Relaxed crystal structures

Rb2PuSe3 (C2/m), relaxed in r2SCAN+rVV10:
{"group": "C2/m", "cell": {"a": 7.612, "b": 13.293, "c": 8.248, "beta": 108.5}, "sites": [["Rb", "2a", 0, 0, 0], ["Rb", "2d", 0, 0.5, 0.5], ["Rb", "4g", 0, 0.3498, 0], ["Pu", "4h", 0, 0.168, 0.5], ["Se", "4i", 0.1873, 0, 0.6964], ["Se", "8j", 0.2404, 0.191, 0.2964]]}

Na2NpSe3 (C2/m), relaxed in r2SCAN+rVV10:
{"group": "C2/m", "cell": {"a": 7.228, "b": 12.516, "c": 7.22, "beta": 109.56}, "sites": [["Na", "2a", 0, 0, 0], ["Na", "2d", 0, 0.5, 0.5], ["Na", "4g", 0, 0.3399, 0], ["Np", "4h", 0, 0.1673, 0.5], ["Se", "4i", 0.2264, 0, 0.7341], ["Se", "8j", 0.2452, 0.1763, 0.2664]]}

Na2USe3 (C2/m), relaxed in r2SCAN+rVV10:
{"group": "C2/m", "cell": {"a": 7.229, "b": 12.519, "c": 7.231, "beta": 109.56}, "sites": [["Na", "2a", 0, 0, 0], ["Na", "2d", 0, 0.5, 0.5], ["Na", "4g", 0, 0.3399, 0], ["U", "4h", 0, 0.1674, 0.5], ["Se", "4i", 0.2266, 0, 0.7346], ["Se", "8j", 0.2452, 0.1761, 0.2658]]}

Na2USe3 (C2/m), relaxed in r2SCAN+U:
{"group": "C2/m", "cell": {"a": 7.301, "b": 12.697, "c": 7.282, "beta": 109.78}, "sites": [["Na", "2a", 0, 0, 0], ["Na", "2d", 0, 0.5, 0.5], ["Na", "4g", 0, 0.3389, 0], ["U", "4h", 0, 0.1671, 0.5], ["Se", "4i", 0.226, 0, 0.734], ["Se", "8j", 0.246, 0.1758, 0.2678]]}

Li2MnO3 (C2/m), relaxed in r2SCAN+rVV10:
{"group": "C2/m", "cell": {"a": 4.893, "b": 8.46, "c": 4.975, "beta": 109.43}, "sites": [["Li", "2a", 0, 0, 0], ["Li", "2d", 0, 0.5, 0.5], ["Li", "4g", 0, 0.3395, 0], ["Mn", "4h", 0, 0.1672, 0.5], ["O", "4i", 0.2197, 0, 0.728], ["O", "8j", 0.2458, 0.1785, 0.2754]]}

Na2MnO3 (C2/m), relaxed in r2SCAN+rVV10:
{"group": "C2/m", "cell": {"a": 5.162, "b": 8.945, "c": 5.56, "beta": 108.54}, "sites": [["Na", "2a", 0, 0, 0], ["Na", "2d", 0, 0.5, 0.5], ["Na", "4g", 0, 0.3434, 0], ["Mn", "4h", 0, 0.1674, 0.5], ["O", "4i", 0.1924, 0, 0.7002], ["O", "8j", 0.2435, 0.1886, 0.3001]]}
